Relaxed structures: Fm-3m LaSe(100) on Im-3m V(100)

1 cell of LaSe(100) on 2 of V(100), with [01-1] along [01-1]; the film is strained by −2.1% and −2.1% in the plane and +0.7% along its normal. The learned potential PET-MAD placed the film on the substrate, for up to three pairs of terminations. DFT then relaxed up to 6 Å on each side of the interface, with the rest of the substrate held and the rest of the film rigid, and the same atoms of each slab alone.

The interface (4 La, 4 Se and 16 V atoms), relaxed in r2SCAN+rVV10:
24
Lattice="2.9789 2.9789 0 -2.9789 2.9789 0 0 0 35.84" pbc="T T F"
V -1.492 4.461 7.028
V 1.487 4.461 7.028
V -0.001 2.973 8.364
V -0.001 5.952 8.364
V -1.49 4.466 9.863
V 1.489 4.466 9.863
V 0 2.977 11.388
V 0 5.956 11.388
V 1.487 1.489 12.816
V 1.487 4.468 12.826
V -0.003 2.978 14.338
V 2.975 2.979 14.338
V 1.487 4.466 15.777
V 1.487 1.488 15.858
V 0.003 2.972 17.149
V 0.001 5.956 17.149
Se 1.489 4.465 18.792
La -1.489 4.464 19.607
Se 1.484 1.486 22.644
La 1.484 4.465 22.57
La 1.483 1.486 25.641
Se 1.482 4.465 25.592
La 1.479 4.47 28.506
Se 1.479 1.492 28.831

The strained slab of Fm-3m LaSe(100) alone (4 La and 4 Se atoms), relaxed in r2SCAN+rVV10:
8
Lattice="2.9789 2.9789 0 -2.9789 2.9789 0 0 0 23.04" pbc="T T F"
Se 1.475 4.469 6.778
La 1.475 1.49 7.141
La 1.478 4.466 9.979
Se 1.477 1.487 10.05
Se 1.478 4.464 13.01
La 1.479 1.485 13.059
La 1.474 4.469 15.924
Se 1.475 1.49 16.249
